Relaxed structures from a DFT study of these cases:
- an O vacancy with added F near the interface of amorphous Al2O3 on amorphous In3GaZn2O8
- an O vacancy near the interface of amorphous Al2O3 on amorphous In3GaZn2O8

They can include metastable forms and reference structures, such as a clean host or a free molecule. Learned potentials proposed many of the starting structures, and made any amorphous part.

A periodic cell (Al52Ga10In30O157Zn20, charge +1, net moment 1 μB), relaxed in r2SCAN:
269
Lattice="11 0 0 0 11 0 0 0 26.1985" pbc="T T T"
O 0.378 10.053 0.125
In 8.308 3.537 0.295
O 7.483 9.476 0.25
O 5.541 7.108 0.591
In 2.586 3.678 0.651
Zn 3.593 0.321 0.795
Zn 6.969 0.243 0.899
O 9.301 5.211 0.95
O 1.212 7.698 0.961
O 5.936 3.167 1.15
Ga 5.732 5.215 1.065
In 3.471 7.406 1.099
In 9.354 9.063 1.061
O 3.847 5.193 1.424
In 0.19 5.914 1.494
Zn 0.007 2.411 1.613
O 9.13 2.274 1.69
O 3.211 9.635 1.722
O 3.274 2.007 1.926
Zn 1.285 9.749 1.962
O 1.037 3.931 2.299
O 5.799 0.099 2.443
O 9.457 7.464 2.389
O 0.82 0.774 2.545
O 8.816 10.519 2.521
O 6.553 5.62 2.737
Zn 8.48 5.702 2.663
In 5.312 2.118 2.812
O 3.889 7.248 3.146
Zn 4.098 5.179 3.431
Ga 10.267 0.07 3.519
Ga 2.297 1.518 3.477
Zn 8.83 2.744 3.522
O 0.595 6.5 3.59
O 0.219 9.428 3.613
In 4.258 9.441 3.563
O 7.141 1.95 3.939
O 9.444 4.511 3.999
Ga 10.195 7.712 4.111
O 4.71 3.533 4.21
O 6.141 8.893 4.16
In 7.236 10.681 4.163
O 3.509 0.347 4.271
In 0.641 4.396 4.347
Zn 2.313 7.107 4.349
O 10.02 1.518 4.573
In 6.437 6.869 4.57
O 2.64 5.27 4.835
O 1.765 2.559 4.895
O 8.549 7.136 5.003
O 2.944 8.715 5.222
Zn 1.174 9.486 5.366
O 8.872 10.169 5.524
In 6.31 2.87 5.637
O 6.857 4.991 5.676
O 10.861 8.078 5.878
Zn 4.287 0.491 6.044
O 6.32 0.461 5.973
In 8.959 4.989 6.064
In 3.152 3.893 6.218
O 5.135 6.911 6.241
O 0.103 4.845 6.313
In 9.182 1.047 6.464
Zn 1.199 1.576 6.543
O 4.513 2.361 6.61
O 8.132 2.943 6.734
In 8.894 8.416 6.844
O 1.162 10.649 6.853
Zn 0.387 6.566 7.087
In 3.897 8.251 7.13
Zn 5.865 5.484 7.315
O 10.623 2.009 7.5
O 9.366 6.43 7.649
O 4.284 10.297 7.609
O 2.131 2.832 7.741
O 1.793 7.756 7.863
O 7.16 8.728 7.958
In 6.427 10.753 7.997
O 4.179 4.713 8.072
Ga 0.942 9.466 8.217
O 8.367 0.535 8.357
In 4.003 2.54 8.71
In 7.787 2.768 8.843
O 10.181 9.144 8.773
O 5.955 1.709 8.904
O 6.836 4.824 8.904
In 0.385 3.02 9.105
O 4.376 8.026 9.236
Zn 8.646 5.595 9.252
O 9.447 3.846 9.695
Zn 2.293 7.499 9.814
O 1.818 9.649 9.839
In 6.572 8.16 9.902
In 3.955 10.107 9.872
O 3.262 1.076 10.011
In 4.836 5.201 10.054
In 9.273 0.065 10.155
O 6.081 10.203 10.17
Ga 10.167 8.046 10.332
O 10.858 1.336 10.368
O 1.854 3.736 10.382
O 8.511 7.2 10.401
O 0.538 6.896 10.599
Zn 1.497 0.432 10.671
O 4.643 3.247 10.719
Zn 5.967 1.632 10.918
O 7.962 1.659 10.856
O 3.215 6.308 11.058
O 6.022 6.502 11.151
O 9.864 9.513 11.504
Ga 3.008 2.744 11.566
In 9.231 2.946 11.844
In 1.438 5.306 11.832
O 3.727 9.54 12.006
Zn 7.879 6.383 12.136
O 2.095 1.296 12.325
In 4.489 7.486 12.296
O 10.851 3.999 12.399
O 7.937 4.519 12.569
O 5.306 1.24 12.681
O 6.243 8.583 12.672
O 2.895 4.074 12.85
Zn 5.514 10.356 12.793
O 10.003 1.406 13.296
Ga 9.915 8.972 13.288
O 8.698 7.57 13.485
Ga 0.822 1.452 13.599
In 2.453 9.484 13.646
O 0.62 8.394 13.726
O 0.909 5.669 14.006
O 3.399 7.545 14.008
Al 10.944 4.234 14.123
Ga 5.876 2.069 14.196
O 5.671 3.914 14.24
Al 7.527 4.225 14.264
Zn 3.842 4.516 14.354
O 7.687 2.422 14.468
In 7.125 8.51 14.572
O 1.306 10.967 14.581
O 0.897 2.893 14.743
O 6.339 10.459 14.669
O 9.399 9.933 14.811
Al 0.744 7.096 14.935
O 9.422 4.522 14.967
In 9.13 1.091 15.213
O 7.264 5.716 15.34
O 3.046 9.4 15.734
O 10.198 7.259 15.845
Al 3.628 7.647 15.85
O 5.225 1.585 15.922
O 4.035 5.773 15.904
Al 8.964 5.969 15.925
O 5.607 7.69 15.946
O 1.905 6.893 16.222
Al 6.13 0.077 16.279
O 2.976 3.534 16.299
Al 9.753 8.963 16.292
Al 1.794 10.541 16.27
Al 5.76 5.858 16.384
Al 1.191 2.659 16.496
O 8.068 8.482 16.62
O 10.358 2.085 16.72
Al 2.362 5.204 16.697
O 7.808 0.416 16.797
O 2.008 1.158 16.903
O 0.261 9.733 16.948
Al 4.52 2.883 16.95
O 0.615 4.321 17.09
O 5.723 4.191 17.233
O 5.484 9.868 17.395
Al 9.762 3.595 17.459
O 8.874 5.17 17.506
Al 6.525 8.292 17.479
O 8.024 2.902 17.874
O 3.837 7.773 17.862
O 6.615 6.419 17.97
Al 7.259 4.483 18.12
O 2.562 10.279 18.237
Al 4.063 9.431 18.326
Al 7.896 1.24 18.352
O 4.176 2.039 18.449
O 2.525 5.327 18.455
Al 2.51 1.157 18.718
Al 0.807 9.642 18.681
O 1.4 2.595 18.863
Al 2.684 6.989 18.936
Al 1.089 4.4 19.099
O 6.449 0.622 19.187
O 1.304 8.025 19.182
O 6.811 8.574 19.24
O 10.157 3.53 19.274
O 10.133 9.118 19.307
O 9.301 0.914 19.393
O 0.017 5.774 19.524
O 0.756 0.233 19.588
Al 10.858 1.884 19.574
Al 7.203 6.847 19.686
Al 5.036 1.562 19.949
O 7.5 4.771 19.893
Al 10.65 7.472 19.947
Al 9.418 5.085 20.071
O 8.902 6.855 20.093
O 4.51 9.4 20.129
Al 6.36 10.026 20.272
Al 9.458 10.384 20.281
O 3.326 0.903 20.418
O 3.41 6.817 20.535
O 5.904 6.419 20.849
O 5.889 2.862 20.934
O 1.831 4.34 20.907
O 7.944 10.245 21.087
Al 4.805 7.804 21.24
O 0.398 1.939 21.328
Al 6.096 4.673 21.289
O 5.535 0.383 21.412
Al 0.929 0.226 21.46
Al 3.768 10.497 21.502
Al 2.941 5.522 21.625
O 2.044 9.859 21.583
O 0.149 7.475 21.665
O 9.748 4.785 21.82
O 10.389 10.437 21.761
O 6.152 8.784 21.944
Al 1.358 3.143 22.104
O 4.344 4.574 22.186
Al 6.423 1.725 22.253
Al 1.711 8.18 22.376
O 3.636 8.334 22.553
Al 7.525 9.544 22.639
O 8.123 2.169 22.72
Al 0.157 5.851 22.657
O 7.136 4.791 22.814
O 1.95 6.368 22.812
Al 8.695 3.891 22.923
O 2.734 2.415 23.007
O 0.68 4.13 23.349
O 3.937 10.918 23.335
Al 10.469 10.031 23.449
O 0.975 0.409 23.486
Al 4.118 3.406 23.507
O 8.969 8.931 23.478
O 7.007 0.005 23.622
O 5.559 2.37 23.676
Al 2.617 0.887 23.913
O 0.72 8.794 23.916
O 5.001 6.401 24.035
Al 4.191 7.891 24.146
Al 8.308 1.186 24.235
Al 6.532 5.705 24.229
O 10.277 6.223 24.154
Al 5.364 10.77 24.382
Al 9.198 7.48 24.454
O 9.772 0.293 24.587
O 9.302 3.652 24.568
O 7.541 7.076 24.827
O 5.418 9.057 24.761
Al 0.03 4.012 24.965
O 3.999 3.379 25.285
O 2.948 8.138 25.347
Al 0.463 0.685 25.353
O 2.294 0.721 25.602
O 7.432 1.767 25.648
Al 5.656 2.565 25.606
O 6.569 4.571 25.579
Al 1.262 8.585 25.59
O 5.152 0.742 25.843
O 0.311 2.398 25.827
Al 6.513 8.175 25.833
O 1.113 4.941 26.014

A periodic cell (Al52Ga10In30O157Zn20, charge +2), relaxed in r2SCAN:
269
Lattice="11 0 0 0 11 0 0 0 26.1985" pbc="T T T"
O 7.568 9.514 0.22
In 8.278 3.551 0.309
O 5.638 7.141 0.488
In 2.55 3.78 0.557
O 10.907 10.484 0.662
Zn 6.796 0.22 0.843
Zn 3.496 0.419 0.802
O 9.417 5.207 0.886
O 1.295 7.715 0.937
Ga 5.76 5.262 1.003
O 5.962 3.208 1.101
In 3.601 7.517 1.071
O 3.871 5.261 1.335
In 9.29 9.355 1.302
In 0.169 6.085 1.635
O 9.173 2.354 1.707
O 3.215 9.676 1.667
Zn 10.998 2.75 1.762
Zn 1.263 9.582 1.751
O 3.283 2.122 1.879
O 1.151 4.236 2.222
O 9.518 7.57 2.308
O 5.737 0.158 2.439
O 0.831 1.109 2.579
Zn 8.508 5.75 2.6
O 6.602 5.684 2.662
O 8.743 10.707 2.742
In 5.319 2.196 2.79
O 3.943 7.307 3.122
Ga 10.371 0.271 3.44
Zn 4.067 5.237 3.369
Ga 2.349 1.67 3.485
O 0.228 9.565 3.547
In 4.269 9.569 3.533
Zn 8.817 2.791 3.568
O 0.594 6.658 3.672
O 7.116 2.031 3.941
O 9.502 4.582 3.936
Ga 10.181 7.862 4.139
O 6.146 8.966 4.115
O 4.705 3.621 4.162
O 3.517 0.464 4.264
In 7.228 10.762 4.257
In 0.681 4.531 4.372
Zn 2.371 7.221 4.355
In 6.431 6.941 4.525
O 10.017 1.596 4.625
O 2.662 5.383 4.829
O 1.781 2.716 4.891
O 8.558 7.218 4.94
O 2.971 8.84 5.196
Zn 1.184 9.603 5.321
In 6.295 2.951 5.639
O 6.869 5.075 5.633
O 8.794 10.216 5.664
O 10.854 8.22 5.891
O 6.278 0.547 5.995
In 8.961 5.057 6.036
Zn 4.259 0.572 6.064
In 3.152 4.022 6.248
O 5.149 6.996 6.219
O 0.097 4.946 6.315
In 9.199 1.098 6.504
Zn 1.196 1.684 6.526
O 4.491 2.459 6.584
O 8.131 3.013 6.717
O 1.169 10.747 6.83
In 8.876 8.49 6.902
Zn 0.377 6.677 7.065
In 3.918 8.331 7.131
Zn 5.888 5.578 7.298
O 10.628 2.105 7.501
O 9.345 6.502 7.621
O 4.277 10.371 7.62
O 2.132 2.922 7.737
O 1.81 7.832 7.834
O 7.139 8.783 8.031
In 6.426 10.809 8.012
O 4.194 4.798 8.054
Ga 0.949 9.539 8.183
O 8.367 0.598 8.385
In 4.003 2.594 8.695
In 7.79 2.822 8.836
O 10.194 9.195 8.77
O 5.955 1.769 8.877
O 6.841 4.879 8.872
In 0.386 3.09 9.114
Zn 8.642 5.655 9.232
O 4.369 8.097 9.251
O 9.442 3.908 9.687
Zn 2.316 7.545 9.794
O 1.807 9.712 9.816
In 3.939 10.163 9.886
O 3.248 1.139 10.001
In 4.858 5.23 10.042
In 6.577 8.238 9.991
In 9.269 0.1 10.179
O 6.059 10.293 10.21
Ga 10.194 8.084 10.323
O 10.836 1.403 10.376
O 1.871 3.767 10.376
O 8.533 7.242 10.404
Zn 1.471 0.478 10.648
O 0.57 6.936 10.585
O 4.66 3.277 10.701
Zn 5.973 1.651 10.904
O 7.959 1.695 10.858
O 3.232 6.332 11.039
O 6.046 6.507 11.152
Ga 3.023 2.745 11.542
O 9.896 9.538 11.512
In 9.265 2.958 11.82
In 1.469 5.332 11.824
O 3.729 9.537 12.014
Zn 7.918 6.357 12.111
O 2.107 1.292 12.306
In 4.501 7.486 12.29
O 10.861 4.046 12.376
O 7.96 4.508 12.573
O 6.272 8.601 12.607
O 5.303 1.252 12.673
O 2.918 4.079 12.824
Zn 5.529 10.369 12.758
O 10.02 1.399 13.273
Ga 9.945 8.947 13.281
O 8.72 7.551 13.469
Ga 0.836 1.421 13.575
In 2.471 9.46 13.657
O 0.642 8.37 13.761
O 0.956 5.652 14.028
O 3.42 7.514 14.011
Al 10.974 4.227 14.101
Ga 5.887 2.055 14.192
O 5.694 3.901 14.255
Al 7.555 4.195 14.26
Zn 3.862 4.493 14.329
O 7.698 2.395 14.468
In 7.138 8.482 14.533
O 6.346 10.417 14.646
O 1.345 10.962 14.589
O 0.939 2.881 14.692
O 9.421 9.906 14.799
O 9.467 4.484 14.982
Al 0.776 7.068 14.97
In 9.135 1.05 15.179
O 7.306 5.67 15.349
Al 3.654 7.596 15.844
O 3.05 9.346 15.755
O 5.244 1.532 15.913
O 4.052 5.723 15.907
Al 8.998 5.922 15.944
O 10.223 7.22 15.867
O 5.622 7.636 15.92
Al 6.15 0.025 16.261
O 3.007 3.469 16.279
O 1.931 6.833 16.273
Al 9.763 8.932 16.278
Al 1.809 10.509 16.277
Al 1.217 2.601 16.421
Al 5.786 5.798 16.356
O 8.08 8.437 16.584
O 10.392 2.029 16.651
Al 2.409 5.129 16.705
O 7.829 0.355 16.78
O 2.015 1.125 16.933
Al 4.544 2.822 16.942
O 0.276 9.694 16.936
O 0.673 4.224 17.117
O 5.742 4.133 17.216
Al 9.784 3.503 17.433
Al 6.549 8.236 17.448
O 5.504 9.809 17.378
O 8.915 5.099 17.525
O 8.051 2.832 17.846
O 6.648 6.357 17.935
O 3.872 7.706 17.883
Al 7.278 4.409 18.087
O 2.575 10.23 18.245
Al 7.923 1.171 18.338
Al 4.082 9.379 18.311
O 4.203 1.997 18.453
O 2.569 5.236 18.486
Al 2.55 1.113 18.731
Al 0.808 9.585 18.663
Al 2.663 6.922 18.874
O 1.442 2.512 18.993
Al 1.086 4.306 19.072
O 6.46 0.567 19.165
O 10.19 3.437 19.247
O 1.298 7.957 19.153
O 6.86 8.502 19.21
O 10.121 9.037 19.274
O 9.325 0.855 19.381
O 0.021 5.705 19.46
O 0.722 0.125 19.615
Al 10.884 1.797 19.636
Al 7.212 6.767 19.645
Al 5.063 1.494 19.947
O 7.506 4.697 19.863
Al 10.624 7.395 19.89
Al 9.427 4.99 19.993
O 8.905 6.762 20.106
O 4.579 9.319 20.101
Al 6.407 9.97 20.216
Al 9.506 10.323 20.281
O 3.367 0.826 20.415
O 3.215 6.854 20.618
O 5.824 6.308 20.736
O 5.919 2.779 20.946
O 1.748 4.303 20.987
O 7.961 10.279 21.039
Al 4.92 7.765 21.224
Al 6.138 4.586 21.269
O 2.125 9.658 21.347
O 5.555 0.294 21.418
O 0.392 1.766 21.408
Al 0.942 0.001 21.467
Al 3.813 10.415 21.488
O 0.264 7.351 21.589
O 9.828 4.627 21.715
Al 2.966 5.39 21.656
Al 2.034 7.902 21.782
O 10.394 10.235 21.791
O 6.277 8.697 21.892
Al 1.324 3.011 22.145
O 4.346 4.453 22.187
Al 6.464 1.629 22.26
Al 0.231 5.685 22.485
O 3.763 8.324 22.493
Al 7.555 9.597 22.593
O 8.153 2.137 22.684
O 7.228 4.77 22.75
O 2.013 6.321 22.846
Al 8.755 3.833 22.871
O 2.671 2.256 23.064
O 1.104 10.911 23.337
O 0.721 4.068 23.375
O 3.915 10.855 23.352
Al 4.083 3.255 23.479
O 8.933 9.014 23.478
O 7.028 0.044 23.604
Al 10.527 9.996 23.579
O 5.56 2.294 23.671
O 5.262 6.471 23.823
Al 2.503 0.693 23.954
O 10.205 5.976 23.957
Al 4.309 7.846 24.083
Al 8.379 1.261 24.248
Al 6.737 5.735 24.176
Al 9.446 7.505 24.227
Al 5.368 10.789 24.356
O 9.921 0.465 24.598
O 9.294 3.537 24.555
O 0.022 8.384 24.626
O 7.795 7.087 24.832
O 5.461 9.069 24.762
Al 10.916 4.31 24.922
O 2.989 7.724 25.211
O 3.989 3.39 25.25
Al 1.297 7.282 25.354
O 6.627 4.612 25.534
O 2.081 0.676 25.639
Al 5.653 2.566 25.582
O 7.42 1.752 25.653
Al 6.665 8.179 25.741
O 5.09 0.747 25.83
Al 0.298 0.881 25.801
O 1.058 5.48 25.789
O 0.481 2.75 25.965

A periodic cell (Al52Ga10In30O157Zn20, charge +1, net moment 1 μB), relaxed in r2SCAN:
269
Lattice="11 0 0 0 11 0 0 0 26.1985" pbc="T T T"
In 8.315 3.552 0.17
O 0.263 7.677 0.368
O 0.024 10.52 0.493
In 2.563 3.721 0.647
O 5.738 6.956 0.57
Zn 3.629 0.344 0.749
O 9.16 5.225 0.939
O 5.954 3.098 1.142
Ga 5.754 5.068 1.062
In 3.711 7.408 1.094
In 9.72 9.033 1.213
Zn 7.688 0.806 1.414
O 3.874 5.177 1.425
In 0.046 5.911 1.495
Zn 10.986 2.252 1.646
O 9.043 2.262 1.66
O 3.224 9.601 1.663
Zn 1.354 10.088 1.817
O 3.267 2.016 1.905
O 0.945 3.931 2.175
O 6.052 0.14 2.304
O 9.348 7.441 2.503
O 8.827 10.532 2.525
O 0.854 0.829 2.743
Zn 8.371 5.71 2.675
In 5.297 2.039 2.816
O 6.456 5.536 2.8
O 3.942 7.266 3.126
Zn 4.226 5.169 3.439
Ga 2.378 1.568 3.522
O 0.645 6.52 3.497
O 0.227 9.387 3.512
Zn 8.853 2.808 3.552
In 4.237 9.434 3.562
Ga 10.225 10.984 3.727
O 7.176 1.972 3.924
O 9.466 4.571 3.965
Ga 10.207 7.67 4.133
O 3.717 0.433 4.2
O 4.715 3.475 4.203
O 6.127 8.908 4.164
In 7.227 10.672 4.178
In 0.685 4.412 4.29
Zn 2.352 7.103 4.321
O 10.027 1.592 4.571
In 6.461 6.896 4.621
O 2.69 5.272 4.778
O 1.812 2.607 4.915
O 8.556 7.156 5.096
O 2.955 8.735 5.189
Zn 1.177 9.48 5.303
O 9.025 10.224 5.391
In 6.333 2.908 5.616
O 6.878 5.015 5.689
O 10.908 8.064 5.855
Zn 4.37 0.52 6.049
O 6.424 0.483 6
In 8.993 5.017 6.072
In 3.171 3.924 6.224
O 0.143 4.875 6.25
O 5.121 6.912 6.248
In 9.177 1.106 6.458
Zn 1.222 1.591 6.549
O 4.55 2.385 6.618
O 8.151 2.991 6.741
O 1.188 10.651 6.793
In 8.967 8.427 6.873
Zn 0.443 6.559 7.099
In 3.91 8.278 7.129
Zn 5.881 5.5 7.332
O 10.648 2.01 7.511
O 4.322 10.32 7.595
O 2.152 2.849 7.744
O 9.448 6.431 7.678
O 1.827 7.775 7.853
O 7.207 8.748 7.935
In 6.458 10.769 8.027
O 4.196 4.728 8.083
Ga 0.98 9.492 8.188
O 8.401 0.547 8.347
In 4.024 2.558 8.713
O 10.218 9.157 8.748
In 7.798 2.796 8.847
O 5.976 1.723 8.918
O 6.861 4.851 8.916
In 0.409 3.033 9.112
O 4.402 8.053 9.236
Zn 8.681 5.608 9.262
O 9.47 3.856 9.699
Zn 2.321 7.523 9.811
O 1.844 9.676 9.816
In 6.597 8.162 9.882
In 3.983 10.127 9.881
O 3.285 1.094 10.014
In 4.857 5.219 10.064
In 9.291 0.085 10.161
O 6.113 10.204 10.174
Ga 10.196 8.064 10.319
O 10.875 1.358 10.384
O 1.879 3.755 10.382
O 8.539 7.22 10.399
O 0.571 6.92 10.597
Zn 1.516 0.448 10.666
O 4.664 3.266 10.73
Zn 5.986 1.667 10.931
O 7.977 1.675 10.856
O 3.239 6.33 11.061
O 6.046 6.522 11.159
O 9.901 9.527 11.5
Ga 3.026 2.762 11.569
In 9.251 2.965 11.834
In 1.46 5.329 11.826
O 3.741 9.557 12.013
Zn 7.896 6.399 12.132
O 2.111 1.312 12.323
In 4.509 7.507 12.3
O 10.867 4.027 12.386
O 7.948 4.531 12.564
O 5.32 1.254 12.686
O 6.258 8.6 12.687
Zn 5.534 10.373 12.797
O 2.906 4.093 12.853
O 10.012 1.423 13.297
Ga 9.932 8.98 13.284
O 8.717 7.579 13.49
Ga 0.832 1.466 13.588
In 2.469 9.498 13.654
O 0.635 8.416 13.751
O 0.921 5.692 14.008
O 3.414 7.556 14.016
Al 10.953 4.26 14.107
Ga 5.886 2.089 14.197
O 5.681 3.935 14.244
Al 7.541 4.242 14.259
Zn 3.854 4.553 14.347
O 7.694 2.441 14.481
In 7.143 8.524 14.576
O 1.337 10.998 14.587
O 0.903 2.916 14.727
O 6.353 10.47 14.675
O 9.408 9.943 14.809
Al 0.759 7.111 14.95
O 9.434 4.545 14.953
In 9.132 1.098 15.207
O 7.276 5.731 15.343
O 3.05 9.406 15.75
O 5.229 1.592 15.915
O 4.044 5.783 15.919
Al 8.978 5.978 15.924
O 10.21 7.271 15.862
Al 3.636 7.657 15.856
O 5.608 7.704 15.952
O 1.918 6.897 16.239
Al 6.134 0.085 16.282
O 2.977 3.544 16.304
Al 9.762 8.979 16.295
Al 1.806 10.562 16.275
Al 5.77 5.872 16.38
Al 1.192 2.676 16.466
O 8.074 8.497 16.623
O 10.363 2.098 16.711
Al 2.384 5.215 16.725
O 7.814 0.422 16.801
O 1.984 1.181 16.931
Al 4.524 2.889 16.936
O 0.27 9.758 16.943
O 0.631 4.312 17.123
O 5.727 4.196 17.224
O 5.484 9.878 17.403
Al 9.766 3.586 17.479
O 8.88 5.161 17.5
Al 6.529 8.305 17.479
O 8.027 2.896 17.892
O 3.855 7.77 17.912
O 6.624 6.427 17.961
Al 7.263 4.483 18.097
O 2.579 10.294 18.244
Al 7.911 1.23 18.36
O 4.182 2.03 18.424
Al 4.074 9.435 18.352
O 2.538 5.334 18.493
Al 2.506 1.171 18.731
Al 0.817 9.659 18.672
O 1.421 2.617 18.952
Al 2.684 6.999 18.976
Al 1.079 4.413 19.105
O 1.297 8.03 19.141
O 6.464 0.602 19.196
O 6.809 8.576 19.243
O 10.145 3.524 19.301
O 10.134 9.122 19.278
O 9.313 0.908 19.409
O 10.976 5.779 19.461
O 0.779 0.243 19.598
Al 10.867 1.885 19.606
Al 7.183 6.85 19.683
Al 5.047 1.546 19.907
O 7.482 4.789 19.867
Al 10.652 7.475 19.901
Al 9.395 5.103 20.05
O 8.887 6.872 20.103
O 4.523 9.402 20.169
Al 6.379 10.014 20.296
Al 9.479 10.371 20.29
O 3.358 0.926 20.418
O 3.297 6.875 20.645
O 5.834 6.403 20.809
O 5.872 2.858 20.859
O 1.733 4.429 20.982
O 7.966 10.226 21.097
Al 6.041 4.647 21.196
Al 4.788 7.807 21.295
O 5.564 0.391 21.436
O 0.377 1.924 21.363
Al 0.954 0.209 21.484
O 2.112 9.854 21.547
Al 3.807 10.548 21.508
O 0.259 7.401 21.587
Al 2.89 5.549 21.733
O 10.449 10.357 21.74
O 9.702 4.826 21.829
O 6.172 8.747 21.955
Al 1.349 3.129 22.117
O 4.276 4.516 22.147
Al 6.389 1.788 22.219
Al 1.77 8.21 22.347
Al 0.115 5.846 22.597
Al 7.592 9.45 22.622
O 8.105 2.081 22.749
O 7.074 4.62 22.686
O 3.657 8.268 22.669
Al 8.669 3.823 22.871
O 2.699 2.368 23.032
O 1.915 6.376 23.018
O 0.65 4.147 23.334
O 9.064 8.844 23.384
Al 10.573 9.93 23.438
O 3.952 10.854 23.355
O 1 0.347 23.461
Al 4.077 3.377 23.514
O 5.545 2.386 23.647
O 7.016 10.792 23.724
O 0.852 8.714 23.883
Al 2.619 0.816 23.959
O 4.919 6.208 24.018
Al 6.447 5.49 24.088
Al 8.261 1.006 24.22
O 10.473 6.484 24.211
Al 4.141 7.697 24.246
O 7.485 6.839 24.419
Al 5.357 10.61 24.432
O 9.791 0.233 24.502
O 9.311 3.844 24.509
Al 9.088 7.526 24.557
O 5.395 8.889 24.937
Al 0.044 4.008 24.95
Al 1.064 7.224 25.011
O 3.956 3.348 25.29
Al 0.39 0.687 25.39
O 2.83 7.546 25.428
O 6.522 4.422 25.489
O 2.215 0.7 25.636
O 7.487 1.722 25.629
Al 5.647 2.492 25.583
O 5.075 0.739 25.735
Al 6.703 7.884 25.683
O 0.264 2.454 25.828
O 1.103 5.131 25.881
O 8.348 8.481 25.966
